Relaxed point defects in HfTi2N4 (Cmcm)

Each is one defect in a periodic cell, named by the atoms that it adds and removes. Nearby atoms may have rearranged, and its site needn't be the most stable one. Unless it was free, the lattice is the bulk crystal's, which may come from another functional.

One interstitial B atom (BHf10N40Ti20), relaxed in PBEsol with the lattice free:
71
Lattice="7.3795 -4.8437 0 14.7591 0 0 0 0 9.9271" pbc="T T T"
N 10.333 -4.834 0.121
Ti 4.405 -1.289 0.718
Ti 7.364 -1.255 0.698
Ti 10.333 -1.272 0.725
Ti 13.303 -1.255 0.698
Ti 16.262 -1.289 0.718
N 5.898 -2.638 1.186
N 8.855 -2.622 1.192
N 11.811 -2.622 1.192
N 14.768 -2.638 1.186
N 17.713 -2.637 1.193
Hf 10.333 -3.795 2.485
Hf 7.37 -3.697 2.485
Hf 13.297 -3.697 2.485
Hf 16.231 -3.71 2.485
Hf 19.195 -3.71 2.485
N 1.435 -0.438 2.485
N 4.472 -0.438 2.485
N 7.379 -0.422 2.485
N 10.333 -0.449 2.485
N 13.287 -0.422 2.485
N 5.898 -2.638 3.783
N 8.855 -2.622 3.777
N 11.811 -2.622 3.777
N 14.768 -2.638 3.783
N 17.713 -2.637 3.776
Ti 10.333 -1.272 4.244
Ti 4.405 -1.289 4.251
Ti 7.364 -1.255 4.271
Ti 13.303 -1.255 4.271
Ti 16.262 -1.289 4.251
N 10.333 -4.834 4.849
N 5.902 -0.016 4.995
N 8.868 -0.038 4.995
N 11.799 -0.038 4.995
N 14.765 -0.016 4.995
Ti 8.767 -3.58 5.52
Ti 11.9 -3.58 5.52
Ti 17.713 -3.633 5.643
Ti 5.874 -3.549 5.669
Ti 14.793 -3.549 5.669
N 10.333 -2.349 6.248
N 4.432 -2.23 6.153
N 7.363 -2.227 6.154
N 13.304 -2.227 6.154
N 16.235 -2.23 6.153
N 14.735 -4.43 7.448
N 17.713 -4.437 7.448
N 20.691 -4.43 7.448
N 9.058 -4.336 7.448
N 11.609 -4.336 7.448
B 10.333 -3.415 7.448
Hf 2.954 -1.296 7.448
Hf 5.871 -1.101 7.448
Hf 8.812 -1.096 7.448
Hf 11.855 -1.096 7.448
Hf 14.795 -1.101 7.448
N 10.333 -2.349 8.648
N 4.432 -2.23 8.743
N 7.363 -2.227 8.742
N 13.304 -2.227 8.742
N 16.235 -2.23 8.743
Ti 5.874 -3.549 9.228
Ti 14.793 -3.549 9.228
Ti 17.713 -3.633 9.254
Ti 8.767 -3.58 9.376
Ti 11.9 -3.58 9.376
N 5.902 -0.016 9.901
N 8.868 -0.038 9.901
N 11.799 -0.038 9.901
N 14.765 -0.016 9.901
